Relaxed structures from a DFT study of an NbOI2-type monolayer of NbOI2; at -2% strain along the metal-oxygen chain axis with the other axis held

They can include metastable forms, forms that only their symmetry keeps from distorting, and reference structures, such as a clean host or a free molecule. Many lattices were held, and may come from another functional.

A free-standing sheet (4 I, 2 Nb and 2 O atoms), relaxed in r2SCAN+rVV10:
8
Lattice="3.8159 0 0 0 7.5112 0 0 0 19" pbc="T T F"
I 0.049 0 7.198
I 0.049 3.756 7.609
Nb 0.048 1.557 9.5
O 1.957 1.609 9.5
O 1.957 5.902 9.5
Nb 0.049 5.954 9.5
I 0.049 3.756 11.391
I 0.049 0 11.802

A free-standing sheet (4 I, 2 Nb and 2 O atoms), relaxed in r2SCAN:
8
Lattice="3.8372 0 0 0 7.55 0 0 0 19" pbc="T T F"
I 0.049 0 7.2
I 0.049 3.775 7.612
Nb 0.049 1.565 9.5
O 1.967 1.609 9.5
O 1.967 5.941 9.5
Nb 0.049 5.985 9.5
I 0.049 3.775 11.388
I 0.049 0 11.8

A free-standing sheet (4 I, 2 Nb and 2 O atoms), relaxed in PBEsol:
8
Lattice="3.7826 0 0 0 7.4664 0 0 0 19" pbc="T T F"
I 0.048 0 7.221
I 0.048 3.733 7.627
Nb 0.048 1.553 9.5
O 1.939 1.631 9.5
O 1.939 5.836 9.5
Nb 0.048 5.914 9.5
I 0.048 3.733 11.373
I 0.048 0 11.779

A free-standing sheet (4 I, 2 Nb and 2 O atoms), relaxed in LDA:
8
Lattice="3.757 0 0 0 7.4022 0 0 0 19" pbc="T T F"
I 0.048 0.003 7.264
I 0.048 3.682 7.667
Nb 0.048 1.54 9.521
O 1.926 5.772 9.455
Nb 0.048 5.861 9.545
O 1.926 1.632 9.61
I 0.048 3.72 11.399
I 0.048 7.399 11.801

A free-standing sheet (4 I, 2 Nb and 2 O atoms), relaxed in LDA:
8
Lattice="3.757 0 0 0 7.4022 0 0 0 19" pbc="T T F"
I 0.048 0 7.232
I 0.048 3.701 7.634
Nb 0.048 1.54 9.5
O 1.926 1.633 9.5
O 1.926 5.769 9.5
Nb 0.048 5.862 9.5
I 0.048 3.701 11.366
I 0.048 0 11.768
